Relaxed crystal structures

Li3SmSb2 (P-3m1), relaxed in r2SCAN:
{"group": "P-3m1", "cell": {"a": 4.569, "c": 7.288}, "sites": [["Li", "1a", 0, 0, 0], ["Li", "2d", "1/3", "2/3", 0.1459], ["Sm", "1b", 0, 0, 0.5], ["Sb", "2d", "1/3", "2/3", 0.7527]]}

LiRh2Sb (P63/mmc), relaxed in r2SCAN:
{"group": "P6_3/mmc", "cell": {"a": 4.284, "c": 7.931}, "sites": [["Li", "2a", 0, 0, 0], ["Sb", "2c", "1/3", "2/3", 0.25], ["Rh", "4f", "1/3", "2/3", 0.5879]]}

LiRh2Sb (F-43m), relaxed in r2SCAN:
{"group": "F-43m", "cell": {"a": 6.217}, "sites": [["Sb", "4a", 0, 0, 0], ["Rh", "4b", 0.5, 0.5, 0.5], ["Rh", "4c", 0.25, 0.25, 0.25], ["Li", "4d", 0.75, 0.75, 0.75]]}
